Relaxed structures: Cmcm CaAg(010) on R-3m Bi2Se3(0001)

3 cells of CaAg(010) on 4 of Bi2Se3(0001), with [100] along [1-210]; the film is strained by +4.2% and +2.0% in the plane and −2.6% along its normal. The learned potential PET-MAD placed the film on the substrate, for up to three pairs of terminations. DFT then relaxed up to 6 Å on each side of the interface, with the rest of the substrate held and the rest of the film rigid, and the same atoms of each slab alone.

The interface (18 Ag, 24 Bi, 18 Ca and 36 Se atoms), relaxed in r2SCAN+rVV10:
96
Lattice="4.1476 0 0 0 14.3676 0 0 0 56" pbc="T T F"
Se 0.008 0.007 6.537
Se 2.082 3.599 6.537
Se 0.008 7.191 6.537
Se 2.082 10.782 6.537
Bi 2.08 1.204 8.075
Bi 0.006 4.795 8.075
Bi 2.08 8.387 8.075
Bi 0.006 11.979 8.075
Se 0.005 2.398 10.012
Se 2.079 5.99 10.012
Se 0.005 9.582 10.012
Se 2.079 13.174 10.012
Bi 0 0 11.931
Bi 2.074 3.592 11.931
Bi 0 7.184 11.931
Bi 2.074 10.776 11.931
Se 2.074 1.197 13.49
Se 0 4.789 13.49
Se 2.074 8.381 13.49
Se 0 11.973 13.49
Se 0 2.395 16.236
Se 2.074 5.986 16.236
Se 0 9.578 16.236
Se 2.074 13.17 16.236
Bi 0 0 17.795
Bi 2.074 3.592 17.795
Bi 0 7.184 17.795
Bi 2.074 10.776 17.795
Se 2.074 1.197 19.731
Se 0 4.789 19.731
Se 2.074 8.381 19.731
Se 0 11.973 19.731
Bi 0 2.395 21.666
Bi 2.074 5.986 21.666
Bi 0 9.578 21.666
Bi 2.074 13.17 21.666
Se 0 0 23.225
Se 2.074 3.592 23.225
Se 0 7.184 23.225
Se 2.074 10.776 23.225
Se 2.074 1.197 25.971
Se 0 4.789 25.971
Se 2.074 8.381 25.971
Se 0 11.973 25.971
Bi 0 2.395 27.53
Bi 2.074 5.986 27.53
Bi 0 9.578 27.53
Bi 2.074 13.17 27.53
Se 0.002 14.317 29.341
Se 2.072 3.642 29.351
Se 4.144 7.143 29.503
Se 2.07 10.868 29.708
Bi 2.069 8.322 31.179
Bi 0 4.392 31.303
Bi 4.119 1.27 31.812
Bi 4.144 12.112 31.769
Se 2.073 5.902 32.735
Se 4.142 9.468 32.951
Se 2.069 12.467 33.876
Se 4.127 2.971 34.281
Ca 2.051 0.825 34.902
Ca 2.063 9.773 35.109
Ca 2.052 4.893 35.404
Ag 4.135 12.267 36.078
Ag 4.13 7.401 36.28
Ag 4.126 2.611 36.816
Ag 4.134 9.865 37.616
Ag 4.132 0.105 37.758
Ag 4.127 5.12 37.891
Ca 2.06 12.152 38.423
Ca 2.056 7.528 38.531
Ca 2.054 2.566 38.801
Ca 4.129 0.215 40.969
Ca 4.129 5.004 40.969
Ca 4.129 9.793 40.969
Ag 2.054 2.609 41.731
Ag 2.054 7.399 41.731
Ag 2.054 12.188 41.731
Ag 2.055 0.215 43.302
Ag 2.055 5.004 43.302
Ag 2.055 9.793 43.302
Ca 4.129 2.609 44.064
Ca 4.129 7.398 44.064
Ca 4.129 12.187 44.064
Ca 2.051 0.214 46.437
Ca 2.051 5.003 46.437
Ca 2.051 9.792 46.437
Ag 4.13 2.611 47.181
Ag 4.13 7.4 47.181
Ag 4.13 12.19 47.181
Ag 4.126 0.217 48.736
Ag 4.126 5.006 48.736
Ag 4.126 9.795 48.736
Ca 2.056 2.611 49.467
Ca 2.056 7.4 49.467
Ca 2.056 12.189 49.467

The strained slab of Cmcm CaAg(010) alone (18 Ag and 18 Ca atoms), relaxed in r2SCAN+rVV10:
36
Lattice="4.1476 0 0 0 14.3676 0 0 0 28" pbc="T T F"
Ca 2.044 0.223 7.081
Ca 2.044 5.012 7.081
Ca 2.044 9.802 7.081
Ag 4.117 2.618 7.779
Ag 4.117 7.407 7.779
Ag 4.117 12.196 7.779
Ag 4.117 0.223 9.318
Ag 4.117 5.012 9.318
Ag 4.117 9.802 9.318
Ca 2.044 2.618 10.084
Ca 2.044 7.407 10.084
Ca 2.044 12.196 10.084
Ca 4.12 0.224 12.453
Ca 4.12 5.013 12.453
Ca 4.12 9.803 12.453
Ag 2.046 2.619 13.215
Ag 2.046 7.408 13.215
Ag 2.046 12.197 13.215
Ag 2.047 0.224 14.786
Ag 2.047 5.013 14.786
Ag 2.047 9.803 14.786
Ca 4.121 2.619 15.548
Ca 4.121 7.408 15.548
Ca 4.121 12.197 15.548
Ca 2.042 0.224 17.921
Ca 2.042 5.013 17.921
Ca 2.042 9.802 17.921
Ag 4.121 2.621 18.665
Ag 4.121 7.41 18.665
Ag 4.121 12.199 18.665
Ag 4.118 0.226 20.219
Ag 4.118 5.016 20.219
Ag 4.118 9.805 20.219
Ca 2.048 2.62 20.951
Ca 2.048 7.41 20.951
Ca 2.048 12.199 20.951
